Relaxed surfaces of MoHfCo2Si2 (Pmc21)

Miller indices refer to the conventional cell with roughly a = 3.6 Å, b = 7.0 Å, c = 6.2 Å. A slab's termination, or an adsorbate's site, needn't be the most stable one. Unless it was free, the lattice is the bulk crystal's, which may come from another functional.

A (102) slab (16 Co, 8 Hf, 8 Mo and 16 Si atoms), relaxed in RPBE with the first 24 atoms held:
48
Lattice="7.1004 0 0 0 9.7049 0 0 0 23.6149" pbc="T T F"
Si 6.053 3.945 9.891
Si 1.048 8.798 9.891
Hf 6.589 1.325 10.122
Hf 0.511 6.177 10.122
Co 1.33 3.422 10.512
Co 5.771 8.275 10.512
Co 2.225 0.854 10.681
Co 4.876 5.706 10.681
Mo 4.014 2.916 11.112
Mo 3.087 7.769 11.112
Si 4.404 0.304 11.333
Si 2.696 5.157 11.333
Si 1.048 1.93 12.282
Si 6.053 6.782 12.282
Hf 6.589 4.162 12.513
Hf 0.511 9.014 12.513
Co 5.771 1.407 12.903
Co 1.33 6.259 12.903
Co 2.225 3.691 13.072
Co 4.876 8.543 13.072
Mo 3.087 0.901 13.503
Mo 4.014 5.753 13.503
Si 4.404 3.141 13.724
Si 2.696 7.994 13.724
Si 6.032 1.071 7.433
Si 1.069 5.923 7.433
Hf 0.46 3.355 7.778
Hf 6.641 8.208 7.778
Co 1.282 0.632 8.192
Co 5.819 5.484 8.192
Co 4.909 2.864 8.311
Co 2.191 7.716 8.311
Mo 4.015 0.097 8.803
Mo 3.085 4.95 8.803
Si 2.718 2.362 8.858
Si 4.383 7.215 8.858
Si 1.003 4.739 14.843
Si 6.097 9.591 14.843
Hf 0.47 2.109 14.926
Hf 6.63 6.961 14.926
Co 5.77 4.275 15.199
Co 1.33 9.127 15.199
Co 4.869 1.72 15.406
Co 2.231 6.573 15.406
Mo 3.155 3.768 15.719
Mo 3.946 8.621 15.719
Si 2.761 1.15 16.129
Si 4.34 6.003 16.129

A (102) slab (16 Co, 8 Hf, 8 Mo and 16 Si atoms), relaxed in RPBE with the first 28 atoms held:
48
Lattice="7.1004 0 0 0 9.7049 0 0 0 23.6149" pbc="T T F"
Si 6.032 1.071 6.183
Si 1.069 5.923 6.183
Hf 0.46 3.355 6.528
Hf 6.641 8.208 6.528
Co 1.282 0.632 6.942
Co 5.819 5.484 6.942
Co 4.909 2.864 7.061
Co 2.191 7.716 7.061
Mo 4.015 0.097 7.553
Si 2.718 2.362 7.608
Mo 3.085 4.95 7.553
Si 4.383 7.215 7.608
Si 6.053 3.945 8.641
Si 1.048 8.798 8.641
Hf 6.589 1.325 8.872
Hf 0.511 6.177 8.872
Co 1.33 3.422 9.262
Co 5.771 8.275 9.262
Co 2.225 0.854 9.431
Co 4.876 5.706 9.431
Mo 4.014 2.916 9.862
Mo 3.087 7.769 9.862
Si 4.404 0.304 10.083
Si 2.696 5.157 10.083
Si 1.048 1.93 11.032
Si 6.053 6.782 11.032
Hf 6.589 4.162 11.263
Hf 0.511 9.014 11.263
Co 5.801 1.368 11.654
Co 1.299 6.221 11.654
Co 2.179 3.696 11.848
Co 4.921 8.548 11.848
Mo 3.1 0.878 12.193
Mo 4.001 5.73 12.193
Si 4.395 3.102 12.368
Si 2.706 7.954 12.368
Si 0.978 4.728 13.621
Si 6.123 9.58 13.621
Hf 0.471 2.101 13.673
Hf 6.629 6.954 13.673
Co 5.744 4.246 13.898
Co 1.356 9.099 13.898
Co 4.872 1.721 14.108
Co 2.228 6.574 14.108
Mo 3.164 3.741 14.409
Mo 3.936 8.594 14.409
Si 2.774 1.129 14.825
Si 4.327 5.981 14.825

A (102) slab (16 Co, 8 Hf, 8 Mo and 16 Si atoms), relaxed in RPBE with the first 28 atoms held:
48
Lattice="7.1004 0 0 0 9.7049 0 0 0 23.6149" pbc="T T F"
Si 2.761 1.15 6.236
Si 4.34 6.003 6.236
Mo 3.155 3.768 6.646
Mo 3.946 8.621 6.646
Co 4.869 1.72 6.959
Co 2.231 6.573 6.959
Co 5.77 4.275 7.166
Co 1.33 9.127 7.166
Hf 0.47 2.109 7.439
Hf 6.63 6.961 7.439
Si 1.003 4.739 7.522
Si 6.097 9.591 7.522
Si 4.404 3.141 8.641
Si 2.696 7.994 8.641
Mo 3.087 0.901 8.862
Mo 4.014 5.753 8.862
Co 2.225 3.691 9.293
Co 4.876 8.543 9.293
Co 5.771 1.407 9.462
Co 1.33 6.259 9.462
Hf 6.589 4.162 9.852
Hf 0.511 9.014 9.852
Si 1.048 1.93 10.083
Si 6.053 6.782 10.083
Si 4.404 0.304 11.032
Si 2.696 5.157 11.032
Mo 4.014 2.916 11.253
Mo 3.087 7.769 11.253
Co 2.226 0.871 11.691
Co 4.875 5.723 11.691
Co 1.284 3.421 11.872
Co 5.817 8.273 11.872
Hf 6.583 1.309 12.271
Hf 0.517 6.161 12.271
Si 6.022 3.944 12.461
Si 1.078 8.797 12.461
Si 2.716 2.37 13.509
Si 4.385 7.222 13.509
Mo 4.018 0.103 13.562
Mo 3.083 4.955 13.562
Co 4.907 2.866 14.061
Co 2.194 7.718 14.061
Co 1.284 0.633 14.175
Co 5.816 5.486 14.175
Hf 0.452 3.366 14.577
Hf 6.648 8.219 14.577
Si 6.028 1.076 14.953
Si 1.073 5.929 14.953

A (102) slab with N added as an adsorbate (16 Co, 8 Hf, 8 Mo, 1 N and 16 Si atoms), relaxed in RPBE with the first 28 atoms held:
49
Lattice="7.1004 0 0 0 9.7049 0 0 0 23.6149" pbc="T T F"
Si 6.032 1.071 6.183
Si 1.069 5.923 6.183
Hf 0.46 3.355 6.528
Hf 6.641 8.208 6.528
Co 1.282 0.632 6.942
Co 5.819 5.484 6.942
Co 4.909 2.864 7.061
Co 2.191 7.716 7.061
Mo 4.015 0.097 7.553
Si 2.718 2.362 7.608
Mo 3.085 4.95 7.553
Si 4.383 7.215 7.608
Si 6.053 3.945 8.641
Si 1.048 8.798 8.641
Hf 6.589 1.325 8.872
Hf 0.511 6.177 8.872
Co 1.33 3.422 9.262
Co 5.771 8.275 9.262
Co 2.225 0.854 9.431
Co 4.876 5.706 9.431
Mo 4.014 2.916 9.862
Mo 3.087 7.769 9.862
Si 4.404 0.304 10.083
Si 2.696 5.157 10.083
Si 1.048 1.93 11.032
Si 6.053 6.782 11.032
Hf 6.589 4.162 11.263
Hf 0.511 9.014 11.263
Co 5.803 1.377 11.639
Co 1.302 6.223 11.636
Co 4.927 8.551 11.846
Co 2.194 3.679 11.873
Mo 3.111 0.88 12.19
Mo 4.011 5.739 12.169
Si 4.405 3.113 12.374
Si 2.719 7.949 12.352
Si 0.961 4.784 13.526
Si 6.133 9.592 13.613
Hf 6.593 6.961 13.681
Hf 0.502 2.125 13.8
Co 5.729 4.257 13.898
Co 1.367 9.043 13.856
Co 4.844 1.702 14.087
Co 2.231 6.566 14.092
Mo 3.989 8.496 14.401
Mo 3.09 3.712 14.452
Si 4.319 5.941 14.835
Si 2.814 0.925 14.868
N 1.951 2.422 15.366

A (102) slab with N added as an adsorbate (16 Co, 8 Hf, 8 Mo, 1 N and 16 Si atoms), relaxed in RPBE with the first 28 atoms held:
49
Lattice="7.1004 0 0 0 9.7049 0 0 0 23.6149" pbc="T T F"
Si 2.761 1.15 6.236
Si 4.34 6.003 6.236
Mo 3.155 3.768 6.646
Mo 3.946 8.621 6.646
Co 4.869 1.72 6.959
Co 2.231 6.573 6.959
Co 5.77 4.275 7.166
Co 1.33 9.127 7.166
Hf 0.47 2.109 7.439
Hf 6.63 6.961 7.439
Si 1.003 4.739 7.522
Si 6.097 9.591 7.522
Si 4.404 3.141 8.641
Si 2.696 7.994 8.641
Mo 3.087 0.901 8.862
Mo 4.014 5.753 8.862
Co 2.225 3.691 9.293
Co 4.876 8.543 9.293
Co 5.771 1.407 9.462
Co 1.33 6.259 9.462
Hf 6.589 4.162 9.852
Hf 0.511 9.014 9.852
Si 1.048 1.93 10.083
Si 6.053 6.782 10.083
Si 4.404 0.304 11.032
Si 2.696 5.157 11.032
Mo 4.014 2.916 11.253
Mo 3.087 7.769 11.253
Co 2.223 0.858 11.709
Co 4.874 5.729 11.674
Co 5.812 8.283 11.845
Co 1.285 3.441 11.897
Hf 6.609 1.329 12.275
Hf 0.531 6.149 12.293
Si 6.005 3.937 12.458
Si 0.999 8.777 12.464
Mo 3.171 4.856 13.508
Si 4.452 7.276 13.471
Mo 4.084 0.14 13.561
Si 2.676 2.335 13.561
Co 2.302 7.84 13.98
Co 4.945 2.784 14.058
Co 5.642 5.445 14.123
Co 1.322 0.571 14.183
Hf 0.443 3.623 14.637
Hf 6.772 7.965 14.731
Si 6.184 1.009 14.943
Si 1.704 6.046 15.081
N 7.043 5.757 15.295

A (102) slab with N added as an adsorbate (16 Co, 8 Hf, 8 Mo, 1 N and 16 Si atoms), relaxed in RPBE with the first 28 atoms held:
49
Lattice="7.1004 0 0 0 9.7049 0 0 0 23.6149" pbc="T T F"
Si 2.761 1.15 6.236
Si 4.34 6.003 6.236
Mo 3.155 3.768 6.646
Mo 3.946 8.621 6.646
Co 4.869 1.72 6.959
Co 2.231 6.573 6.959
Co 5.77 4.275 7.166
Co 1.33 9.127 7.166
Hf 0.47 2.109 7.439
Hf 6.63 6.961 7.439
Si 1.003 4.739 7.522
Si 6.097 9.591 7.522
Si 4.404 3.141 8.641
Si 2.696 7.994 8.641
Mo 3.087 0.901 8.862
Mo 4.014 5.753 8.862
Co 2.225 3.691 9.293
Co 4.876 8.543 9.293
Co 5.771 1.407 9.462
Co 1.33 6.259 9.462
Hf 6.589 4.162 9.852
Hf 0.511 9.014 9.852
Si 1.048 1.93 10.083
Si 6.053 6.782 10.083
Si 4.404 0.304 11.032
Si 2.696 5.157 11.032
Mo 4.014 2.916 11.253
Mo 3.087 7.769 11.253
Co 2.23 0.851 11.709
Co 4.886 5.71 11.683
Co 1.283 3.409 11.864
Co 5.78 8.295 11.894
Hf 6.597 1.329 12.242
Hf 0.512 6.139 12.269
Si 6.027 3.936 12.461
Si 1.049 8.779 12.455
Si 2.714 2.376 13.475
Si 4.379 7.141 13.469
Mo 3.068 4.939 13.562
Mo 3.991 0.054 13.755
Co 4.914 2.836 14.041
Co 5.825 5.464 14.183
Co 2.175 7.742 14.158
Co 1.372 0.55 14.271
Hf 0.458 3.365 14.579
Hf 6.591 8.167 14.581
Si 6.09 1.075 14.955
Si 1.065 5.903 14.966
N 2.713 9.262 15.052
